Relaxed structures: I-43d Cu15Si4(110) on Pm-3m CuAu3(110)

2 cells of Cu15Si4(110) on 6 of CuAu3(110), with [001] along [1-12]; the film is strained by +2.1% and +2.1% in the plane and −1.5% along its normal. The learned potential PET-MAD placed the film on the substrate, for up to three pairs of terminations. DFT then relaxed up to 6 Å on each side of the interface, with the rest of the substrate held and the rest of the film rigid, and the same atoms of each slab alone.

The interface (Au90Cu150Si32), relaxed in r2SCAN+rVV10:
272
Lattice="7.9975 5.6551 0 -7.9975 11.3102 0 0 0 40.32" pbc="T T F"
Au -1.996 4.532 6.766
Au 2.003 4.532 6.766
Au 6.002 4.532 6.766
Au -5.995 10.187 6.766
Au -1.996 10.187 6.766
Au 2.003 10.187 6.766
Au 0.003 2.819 7.861
Au -3.996 8.474 7.861
Au 0.003 8.474 7.861
Au 4.002 8.474 7.861
Au -3.996 14.129 7.861
Au 0.003 14.129 7.861
Cu -3.996 5.654 7.994
Cu 0.003 5.654 7.994
Cu 4.002 5.654 7.994
Cu -7.994 11.309 7.994
Cu -3.996 11.309 7.994
Cu 0.003 11.309 7.994
Au -1.998 6.98 9.108
Au 2.001 6.98 9.108
Au 6 6.98 9.108
Au -5.996 12.635 9.108
Au -1.998 12.635 9.108
Au 2.001 12.635 9.108
Au -2 4.126 9.438
Au 1.999 4.126 9.438
Au -5.999 9.781 9.438
Au -2 9.781 9.438
Au 1.999 9.781 9.438
Au -2 15.437 9.438
Au 0.001 0.047 10.736
Cu 0 2.774 10.728
Au -3.998 5.702 10.736
Au 0.001 5.702 10.736
Au 4 5.702 10.736
Cu -3.999 8.429 10.728
Cu 0 8.429 10.728
Cu 3.999 8.429 10.728
Au -3.998 11.358 10.736
Au 0.001 11.357 10.736
Cu -3.999 14.084 10.728
Cu 0 14.084 10.728
Au 1.999 1.414 12.153
Au -1.999 4.241 12.153
Au 1.999 4.241 12.153
Au 5.998 4.241 12.153
Au -1.999 7.069 12.153
Au 1.999 7.069 12.153
Au 5.998 7.069 12.153
Au -5.998 9.896 12.153
Au -1.999 9.896 12.153
Au 1.999 9.896 12.153
Au -1.999 12.724 12.153
Au 1.999 12.724 12.153
Cu 0 0 13.566
Au 0 2.828 13.566
Au 3.999 2.828 13.566
Cu -3.999 5.655 13.566
Cu 0 5.655 13.566
Cu 3.999 5.655 13.566
Au -3.999 8.483 13.566
Au 0 8.483 13.566
Au 3.999 8.483 13.566
Cu -3.999 11.31 13.566
Cu 0 11.31 13.566
Au 0 14.138 13.566
Au 5.969 4.276 14.947
Au 2.006 4.362 14.856
Au -5.997 9.949 14.859
Au -2.001 4.293 14.967
Au -2.035 7.098 15.032
Au 6.003 7.125 14.98
Au 2.003 7.163 15.047
Au -2 9.892 14.967
Au 2.007 9.96 14.951
Au -2.047 12.736 15.015
Au 2 12.751 14.993
Au 2.048 1.527 15.126
Au -7.984 11.298 16.239
Cu 0.058 2.882 16.311
Cu 4.085 2.959 16.278
Cu -0.114 14.1 16.335
Au -0.03 5.781 16.376
Au 4.045 5.806 16.425
Cu -3.976 8.414 16.375
Cu -0.089 8.464 16.426
Cu 4.012 8.541 16.365
Au -4.05 11.206 16.353
Au -0.097 11.344 16.359
Au -3.979 5.653 16.474
Au 2.03 4.282 17.523
Au -6.115 9.73 17.555
Au 1.805 9.78 17.73
Au -1.909 4.234 17.797
Au 6.281 7.134 17.783
Au -1.978 9.793 17.833
Au 1.932 12.6 17.791
Au -2.067 15.491 17.803
Au 1.93 7.059 18.003
Au -2.381 12.625 17.96
Au -2.003 7.001 18.142
Au -5.169 13.143 18.243
Cu -7.274 11.771 18.654
Au 3.893 8.696 19.047
Cu 0.023 5.628 19.12
Cu 4.426 6.045 19.108
Au -4.137 8.483 19.1
Cu 0.082 11.094 19.07
Au -0.221 13.748 19.054
Au 0.288 2.913 19.161
Cu -4.297 11.057 19.287
Au 3.642 11.422 19.645
Au -0.185 8.457 19.705
Au 2.387 4.989 20.078
Au 6.843 5.33 20.197
Au -6.443 9.815 20.244
Au -3.24 14.224 20.154
Cu -2.014 4.921 20.405
Au -2.016 10.962 20.468
Au 5.944 7.917 20.602
Cu 1.917 9.741 20.633
Cu -5.977 12.521 20.687
Cu -2.756 7.474 21.031
Cu 0.718 12.301 21.066
Cu 3.225 7.331 21.157
Cu 0.337 4.164 21.326
Cu -0.475 6.5 21.378
Cu -4.143 9.602 21.42
Cu 4.573 5.215 21.531
Cu -0.77 14.449 21.451
Cu 4.127 9.602 21.802
Cu -3.84 12.257 21.858
Cu 0.002 1.655 21.994
Cu 2.854 3.259 22.007
Cu -0.111 10.087 21.984
Cu 3.048 11.897 22.086
Si 1.099 7.995 22.183
Si -7.069 10.754 22.351
Cu 1.843 14.096 22.412
Cu 1.964 5.674 22.5
Cu -1.295 12.343 22.69
Cu -1.438 3.724 22.803
Si -2.601 5.903 22.768
Si -2.781 14.414 22.792
Si 5.251 7.298 22.902
Si -2.57 10.264 22.928
Cu 6.633 5.271 23.048
Cu -1.295 8.115 23.155
Cu 1.994 9.899 23.39
Cu -5.971 12.651 23.37
Si 0.921 3.528 23.521
Cu -3.754 8.127 23.52
Si 0.965 12.07 23.455
Cu -0.254 5.864 23.701
Cu 3.024 7.63 23.684
Cu -4.98 10.398 23.661
Cu -0.276 14.466 23.788
Cu 4.279 5.314 23.924
Cu 4.666 9.641 24.218
Cu -3.22 12.394 24.217
Cu -0.783 1.769 24.353
Cu -0.707 10.283 24.364
Cu 3.258 3.148 24.516
Cu 0.782 8.054 24.638
Cu 3.274 11.707 24.553
Cu -7.218 10.917 24.696
Cu 1.908 13.805 24.836
Cu 1.863 5.275 24.879
Cu -2.315 6.168 25.126
Cu -2.369 14.587 25.183
Cu -0.69 4.101 25.34
Cu 4.829 7.39 25.348
Cu -3.174 10.129 25.318
Cu -0.666 12.605 25.323
Si 2.869 9.219 25.638
Si -5.092 12.035 25.622
Cu 1.188 2.442 25.698
Cu 1.207 10.987 25.711
Cu 6.471 5.553 25.848
Cu -1.477 8.392 25.869
Si -3.983 7.818 26.13
Si 3.97 4.966 26.23
Si -0.03 6.354 26.163
Si -0.04 14.846 26.183
Cu 2.487 6.992 26.506
Cu -5.511 9.82 26.506
Cu 5.2 9.511 26.688
Cu -2.797 12.339 26.688
Si -1.073 2.138 26.773
Si -1.073 10.621 26.773
Cu 3.384 2.739 27.016
Cu 0.793 8.748 27.024
Cu 3.384 11.221 27.016
Cu -7.205 11.575 27.024
Cu 1.686 4.714 27.198
Cu 1.686 13.197 27.198
Cu -2.103 6.686 27.542
Cu -2.103 15.169 27.542
Cu 4.771 6.684 27.697
Cu -3.226 9.511 27.697
Cu -0.704 4.514 27.852
Cu -0.704 12.997 27.852
Cu 3.172 8.945 28.007
Cu -4.825 11.773 28.007
Cu 0.88 2.471 28.163
Cu 0.88 10.954 28.163
Cu 0.285 6.701 28.507
Cu 0.285 15.184 28.507
Cu 6.981 6.128 28.628
Cu -1.017 8.956 28.628
Cu 3.805 4.52 28.667
Cu -4.192 7.348 28.667
Si -3.041 4.957 28.885
Cu 5.949 8.425 28.932
Cu -2.048 11.253 28.932
Si -3.041 13.439 28.885
Cu 2.682 6.69 29.184
Cu -5.315 9.518 29.184
Si 1.273 4.523 29.524
Si 1.302 8.774 29.542
Si -6.695 11.602 29.542
Si 1.273 13.006 29.524
Cu 2.727 2.45 29.75
Cu 2.726 10.932 29.75
Cu -1.946 6.942 30.024
Cu -1.946 15.424 30.024
Si 4.919 6.305 30.076
Si -3.079 9.132 30.076
Cu -0.965 4.669 30.396
Cu 3.699 8.705 30.403
Cu -4.299 11.533 30.403
Cu -0.965 13.151 30.396
Cu 0.378 2.457 30.564
Cu 0.378 10.94 30.564
Cu 0.838 6.627 30.878
Cu 0.838 15.11 30.878
Cu 3.12 4.728 30.987
Cu 7.345 5.927 31.037
Cu -4.878 7.555 30.987
Cu -0.652 8.755 31.037
Cu -3.26 5.22 31.216
Cu -3.26 13.703 31.216
Cu 5.932 8.054 31.295
Cu -2.065 10.882 31.295
Cu 1.674 8.815 32.09
Cu -6.324 11.643 32.09
Cu 0.772 4.388 32.227
Cu 3.49 6.958 32.182
Cu -4.507 9.785 32.182
Cu 0.772 12.871 32.227
Cu 5.234 5.189 32.287
Cu -2.764 8.017 32.287
Si -1.067 6.284 32.398
Si -1.066 14.767 32.398
Cu 2.444 2.624 32.504
Cu 2.444 11.107 32.504
Si 4.019 9.201 32.848
Si -3.979 12.029 32.848
Si -0.047 2.138 32.884
Si -0.047 10.62 32.884
Cu -1.622 4.088 33.013
Cu -1.622 12.571 33.013
Cu 1.282 6.553 33.266
Cu 1.282 15.036 33.266
Si 3.019 4.867 33.368
Cu 7.483 5.539 33.412
Si -4.979 7.694 33.368
Cu -0.514 8.366 33.412
Cu -3.334 5.928 33.492
Cu 5.648 7.379 33.541
Cu -2.349 10.207 33.541
Cu -3.334 14.411 33.492
